Relaxed structures: P-3m1 BaMg2As2(0001) on Fm-3m BaF2(111)

7 cells of BaMg2As2(0001) on 7 of BaF2(111), with [4-510] along [2-31]; the film is strained by −2.6% and −2.6% in the plane and +1.7% along its normal. The learned potential PET-MAD placed the film on the substrate, for up to three pairs of terminations. DFT then relaxed up to 6 Å on each side of the interface, with the rest of the substrate held and the rest of the film rigid, and the same atoms of each slab alone.

The interface (42 As, 63 Ba, 84 F and 42 Mg atoms), relaxed in r2SCAN+rVV10:
231
Lattice="-2.1762 11.3079 0 -8.7048 -7.5386 0 0 0 57.6" pbc="T T F"
F -6.528 -3.771 7.23
F -8.704 -0.002 7.23
F -4.352 -0.002 7.23
F -6.528 3.768 7.23
F -2.176 3.768 7.23
F -4.352 7.537 7.23
F -2.176 11.306 7.23
Ba -8.708 -2.518 8.055
Ba -4.355 -2.518 8.055
Ba -6.532 1.251 8.055
Ba -2.179 1.251 8.055
Ba -8.708 5.02 8.055
Ba -4.355 5.02 8.055
Ba -2.179 8.79 8.055
F -8.706 -5.029 8.963
F -6.529 -1.26 8.963
F -2.177 -1.26 8.963
F -8.706 2.509 8.963
F -4.353 2.509 8.963
F -6.529 6.278 8.963
F -2.177 6.278 8.963
F -8.704 -2.511 10.699
F -4.352 -2.511 10.699
F -6.528 1.258 10.699
F -2.175 1.258 10.699
F -8.704 5.028 10.699
F -4.352 5.028 10.699
F -2.175 8.797 10.699
Ba -8.709 -5.026 11.609
Ba -6.533 -1.257 11.609
Ba -2.181 -1.257 11.609
Ba -8.709 2.512 11.609
Ba -4.357 2.512 11.609
Ba -6.533 6.282 11.609
Ba -2.181 6.282 11.609
F -6.529 -3.769 12.51
F -8.705 0 12.51
F -4.352 0 12.51
F 0 0 12.51
F -6.529 3.769 12.51
F -2.176 3.769 12.51
F -4.352 7.539 12.51
F -8.705 -5.026 14.287
F -6.529 -1.256 14.287
F -2.176 -1.256 14.287
F -8.705 2.513 14.287
F -4.352 2.513 14.287
F -6.529 6.282 14.287
F -2.176 6.282 14.287
Ba -6.529 -3.769 15.175
Ba -8.705 0 15.175
Ba -4.352 0 15.175
Ba 0 0 15.175
Ba -6.529 3.769 15.175
Ba -2.176 3.769 15.175
Ba -4.352 7.539 15.175
F -8.705 -2.513 16.064
F -4.352 -2.513 16.064
F -6.529 1.256 16.064
F -2.176 1.256 16.064
F -8.705 5.026 16.064
F -4.352 5.026 16.064
F -2.176 8.795 16.064
F -6.529 -3.769 17.84
F -8.705 0 17.84
F -4.352 0 17.84
F 0 0 17.84
F -6.529 3.769 17.84
F -2.176 3.769 17.84
F -4.352 7.539 17.84
Ba -8.705 -2.513 18.729
Ba -4.352 -2.513 18.729
Ba -6.529 1.256 18.729
Ba -2.176 1.256 18.729
Ba -8.705 5.026 18.729
Ba -4.352 5.026 18.729
Ba -2.176 8.795 18.729
F -8.705 -5.026 19.617
F -6.529 -1.256 19.617
F -2.176 -1.256 19.617
F -8.705 2.513 19.617
F -4.352 2.513 19.617
F -6.529 6.282 19.617
F -2.176 6.282 19.617
F -8.705 -2.513 21.394
F -4.352 -2.513 21.394
F -6.529 1.256 21.394
F -2.176 1.256 21.394
F -8.705 5.026 21.394
F -4.352 5.026 21.394
F -2.176 8.795 21.394
Ba -8.714 2.519 22.207
Ba -8.741 -5.022 22.284
Ba -6.485 -1.235 22.294
Ba -4.355 2.533 22.305
Ba -6.552 6.284 22.32
Ba -2.155 6.276 22.302
Ba -2.17 -1.317 22.359
F -6.587 -3.766 23.111
F -8.728 -0.006 23.193
F -4.263 0.052 23.17
F -0.039 0.057 23.242
F -6.52 3.723 23.221
F -4.322 7.45 23.181
F -2.199 3.8 23.3
F -4.276 -2.511 24.699
F -8.757 2.525 24.708
F -6.644 -1.026 24.923
F -8.698 -4.865 24.991
F -4.333 2.421 25.019
F -6.649 6.004 24.999
F -2.268 6.382 25.075
F -1.718 -1.429 25.244
Ba -6.51 -3.49 25.684
Ba -4.067 -0.14 25.769
Ba -4.613 7.338 25.789
Ba -8.693 0.141 25.872
Ba -6.671 3.536 25.929
Ba -10.644 3.948 25.925
Ba -2.227 3.801 25.956
F -1.915 1.305 26.84
F -8.964 -2.197 26.892
F -6.216 0.827 26.908
F -4.603 4.662 26.894
F -8.672 5.552 26.92
F -8.84 2.443 27.166
Mg -6.208 -4.927 28.713
As -4.689 -2.545 28.653
Mg -5.766 0.068 28.7
Mg -9.379 -1.935 28.824
Mg -1.617 1.379 28.818
Mg -4.78 4.243 28.85
Mg -8.888 2.439 29.057
Mg -4.299 8.498 29.062
As -3.214 6.186 29.492
As -8.621 -4.294 29.58
As -4.022 1.819 29.589
As -2.729 10.426 29.575
As -8.064 0.081 29.781
As -7.244 4.363 29.763
Ba -7.015 -2.269 31.678
Ba -2.377 3.751 31.718
Ba -7.674 -6.522 31.786
Ba -3.051 -0.503 31.754
Ba -6.415 2.075 31.825
Ba -5.789 6.394 31.775
Ba -1.775 8.039 31.819
As -6.117 -4.537 33.921
As -9.537 -1.845 33.921
As -5.495 -0.229 33.921
As -1.454 1.386 33.921
As -8.915 2.463 33.921
As -4.874 4.079 33.921
As -4.252 8.386 33.921
Mg -8.604 -4.179 34.738
Mg -4.563 -2.564 34.738
Mg -7.982 0.128 34.738
Mg -3.941 1.744 34.738
Mg -7.361 4.436 34.738
Mg -3.319 6.052 34.738
Mg -2.697 10.359 34.738
Mg -6.118 -4.539 36.64
Mg -9.538 -1.847 36.64
Mg -5.496 -0.231 36.64
Mg -1.455 1.384 36.64
Mg -8.916 2.461 36.64
Mg -4.875 4.076 36.64
Mg -4.253 8.384 36.64
As -8.604 -4.179 37.457
As -4.563 -2.563 37.457
As -7.983 0.129 37.457
As -3.941 1.744 37.457
As -7.361 4.437 37.457
As -3.32 6.052 37.457
As -2.698 10.36 37.457
Ba -7.672 -6.511 39.617
Ba -7.05 -2.204 39.617
Ba -3.009 -0.588 39.617
Ba -6.429 2.104 39.617
Ba -2.387 3.72 39.617
Ba -5.807 6.412 39.617
Ba -1.765 8.027 39.617
As -6.117 -4.537 41.777
As -9.537 -1.845 41.777
As -5.495 -0.229 41.777
As -1.454 1.386 41.777
As -8.915 2.463 41.777
As -4.874 4.079 41.777
As -4.252 8.386 41.777
Mg -8.604 -4.179 42.593
Mg -4.563 -2.564 42.593
Mg -7.982 0.128 42.593
Mg -3.941 1.744 42.593
Mg -7.361 4.436 42.593
Mg -3.319 6.052 42.593
Mg -2.697 10.359 42.593
Mg -6.118 -4.539 44.495
Mg -9.538 -1.847 44.495
Mg -5.496 -0.231 44.495
Mg -1.455 1.384 44.495
Mg -8.916 2.461 44.495
Mg -4.875 4.076 44.495
Mg -4.253 8.384 44.495
As -8.604 -4.179 45.313
As -4.563 -2.563 45.313
As -7.983 0.129 45.313
As -3.941 1.744 45.313
As -7.361 4.437 45.313
As -3.32 6.052 45.313
As -2.698 10.36 45.313
Ba -7.675 -6.508 47.46
Ba -7.053 -2.201 47.46
Ba -3.012 -0.585 47.46
Ba -6.431 2.107 47.46
Ba -2.39 3.723 47.46
Ba -5.81 6.415 47.46
Ba -1.768 8.03 47.46
As -6.117 -4.542 49.687
As -9.537 -1.849 49.687
As -5.495 -0.234 49.687
As -1.454 1.382 49.687
As -8.915 2.459 49.687
As -4.874 4.074 49.687
As -4.252 8.382 49.687
Mg -8.605 -4.184 50.321
Mg -4.564 -2.568 50.321
Mg -7.984 0.124 50.321
Mg -3.942 1.739 50.321
Mg -7.362 4.432 50.321
Mg -3.32 6.047 50.321
Mg -2.698 10.355 50.321

The strained slab of P-3m1 BaMg2As2(0001) alone (42 As, 21 Ba and 42 Mg atoms), relaxed in r2SCAN+rVV10:
105
Lattice="-2.1762 11.3079 0 -8.7048 -7.5386 0 0 0 34.56" pbc="T T F"
Mg -6.131 -4.539 6.578
Mg -9.553 -1.848 6.575
Mg -5.509 -0.235 6.578
Mg -1.47 1.383 6.575
Mg -8.931 2.46 6.576
Mg -4.889 4.075 6.575
Mg -4.267 8.383 6.576
As -8.618 -4.181 7.213
As -4.577 -2.567 7.214
As -7.997 0.126 7.215
As -3.955 1.742 7.213
As -7.374 4.433 7.215
As -3.334 6.05 7.214
As -2.711 10.357 7.214
Ba -7.684 -6.511 9.439
Ba -7.062 -2.203 9.437
Ba -3.021 -0.589 9.436
Ba -6.44 2.104 9.439
Ba -2.399 3.72 9.439
Ba -5.819 6.412 9.437
Ba -1.777 8.027 9.439
As -6.128 -4.539 11.585
As -9.547 -1.847 11.585
As -5.506 -0.231 11.585
As -1.464 1.384 11.585
As -8.925 2.461 11.585
As -4.884 4.076 11.585
As -4.262 8.384 11.585
Mg -8.614 -4.181 12.401
Mg -4.573 -2.566 12.401
Mg -7.993 0.126 12.401
Mg -3.951 1.742 12.401
Mg -7.371 4.434 12.401
Mg -3.329 6.05 12.401
Mg -2.708 10.357 12.401
Mg -6.128 -4.542 14.303
Mg -9.548 -1.849 14.303
Mg -5.507 -0.234 14.303
Mg -1.465 1.382 14.303
Mg -8.926 2.459 14.303
Mg -4.885 4.074 14.303
Mg -4.263 8.382 14.303
As -8.615 -4.181 15.12
As -4.573 -2.566 15.12
As -7.993 0.127 15.12
As -3.951 1.742 15.12
As -7.371 4.434 15.12
As -3.33 6.05 15.12
As -2.708 10.358 15.12
Ba -7.683 -6.514 17.28
Ba -7.061 -2.206 17.28
Ba -3.019 -0.59 17.28
Ba -6.439 2.102 17.28
Ba -2.397 3.717 17.28
Ba -5.817 6.41 17.28
Ba -1.776 8.025 17.28
As -6.128 -4.539 19.441
As -9.547 -1.847 19.441
As -5.506 -0.231 19.441
As -1.464 1.384 19.441
As -8.925 2.461 19.441
As -4.884 4.076 19.441
As -4.262 8.384 19.441
Mg -8.614 -4.181 20.257
Mg -4.573 -2.566 20.257
Mg -7.993 0.126 20.257
Mg -3.951 1.742 20.257
Mg -7.371 4.434 20.257
Mg -3.329 6.05 20.257
Mg -2.708 10.357 20.257
Mg -6.128 -4.542 22.159
Mg -9.548 -1.849 22.159
Mg -5.507 -0.234 22.159
Mg -1.465 1.382 22.159
Mg -8.926 2.459 22.159
Mg -4.885 4.074 22.159
Mg -4.263 8.382 22.159
As -8.615 -4.181 22.976
As -4.573 -2.566 22.976
As -7.993 0.127 22.976
As -3.951 1.742 22.976
As -7.371 4.434 22.976
As -3.33 6.05 22.976
As -2.708 10.358 22.976
Ba -7.685 -6.511 25.124
Ba -7.063 -2.203 25.124
Ba -3.022 -0.587 25.124
Ba -6.442 2.105 25.124
Ba -2.4 3.72 25.124
Ba -5.82 6.413 25.124
Ba -1.778 8.028 25.124
As -6.128 -4.544 27.35
As -9.547 -1.851 27.35
As -5.506 -0.236 27.35
As -1.464 1.38 27.35
As -8.925 2.456 27.35
As -4.884 4.072 27.35
As -4.262 8.38 27.35
Mg -8.616 -4.186 27.985
Mg -4.574 -2.57 27.985
Mg -7.994 0.122 27.985
Mg -3.952 1.737 27.985
Mg -7.372 4.43 27.985
Mg -3.33 6.045 27.985
Mg -2.709 10.353 27.985
